Relaxed crystal structures

Cs4AuCl (P2/m), relaxed in r2SCAN+rVV10:
{"group": "P2/m", "cell": {"a": 9.235, "b": 5.057, "c": 8.691, "beta": 107.94}, "sites": [["Cs", "2m", 0.2222, 0, 0.7323], ["Cs", "2n", 0.2274, 0.5, 0.2467], ["Au", "1a", 0, 0, 0], ["Cl", "1f", 0, 0.5, 0.5]]}

K5AuCl4 (C2/m), relaxed in r2SCAN+rVV10:
{"group": "C2/m", "cell": {"a": 14.84, "b": 4.431, "c": 10.966, "beta": 119.74}, "sites": [["K", "2a", 0, 0, 0], ["K", "4i", 0.2026, 0, 0.8087], ["K", "4i", 0.3931, 0, 0.606], ["Au", "2c", 0, 0, 0.5], ["Cl", "4i", 0.2025, 0, 0.296], ["Cl", "4i", 0.4025, 0, 0.1004]]}

La4AuCl3 (I4/mmm), relaxed in r2SCAN+rVV10:
{"group": "I4/mmm", "cell": {"a": 5.95, "c": 11.976}, "sites": [["La", "4c", 0, 0.5, 0], ["La", "4e", 0, 0, 0.2542], ["Au", "2a", 0, 0, 0], ["Cl", "2b", 0, 0, 0.5], ["Cl", "4d", 0, 0.5, 0.25]]}

BiAuCl6 (P-1), relaxed in r2SCAN+rVV10:
{"group": "P-1", "cell": {"a": 6.869, "b": 10.105, "c": 13.688, "alpha": 105.51, "beta": 94.56, "gamma": 109.81}, "sites": [["Bi", "2i", 0.0259, 0.6866, 0.1297], ["Bi", "2i", 0.4069, 0.0737, 0.3791], ["Au", "1a", 0, 0, 0], ["Au", "1h", 0.5, 0.5, 0.5], ["Au", "2i", 0.2987, 0.6358, 0.7672], ["Cl", "2i", 0.0114, 0.942, 0.2754], ["Cl", "2i", 0.0472, 0.4661, 0.2176], ["Cl", "2i", 0.2249, 0.2857, 0.4896], ["Cl", "2i", 0.2427, 0.9522, 0.5146], ["Cl", "2i", 0.246, 0.9024, 0.0342], ["Cl", "2i", 0.2575, 0.1995, 0.9767], ["Cl", "2i", 0.2503, 0.8445, 0.7537], ["Cl", "2i", 0.2688, 0.5657, 0.0206], ["Cl", "2i", 0.2714, 0.6209, 0.4983], ["Cl", "2i", 0.342, 0.4218, 0.7739], ["Cl", "2i", 0.3564, 0.2619, 0.2473], ["Cl", "2i", 0.4086, 0.8145, 0.261]]}

La4AuCl3 (R-3m), relaxed in r2SCAN+rVV10:
{"group": "R-3m", "cell": {"a": 4.275, "c": 39.8}, "sites": [["Au", "3a", 0, 0, 0], ["Cl", "3b", 0, 0, 0.5], ["Cl", "6c", 0, 0, 0.2467], ["La", "6c", 0, 0, 0.1274], ["La", "6c", 0, 0, 0.3781]]}

La4BrCl3 (R-3m), relaxed in r2SCAN+rVV10:
{"group": "R-3m", "cell": {"a": 3.666, "c": 53.286}, "sites": [["Br", "3a", 0, 0, 0], ["Cl", "3b", 0, 0, 0.5], ["Cl", "6c", 0, 0, 0.2482], ["La", "6c", 0, 0, 0.1259], ["La", "6c", 0, 0, 0.3775]]}

La4BrCl3 (I4/mmm), relaxed in r2SCAN+rVV10:
{"group": "I4/mmm", "cell": {"a": 5.884, "c": 11.758}, "sites": [["La", "4c", 0, 0.5, 0], ["La", "4e", 0, 0, 0.2547], ["Br", "2a", 0, 0, 0], ["Cl", "2b", 0, 0, 0.5], ["Cl", "4d", 0, 0.5, 0.25]]}
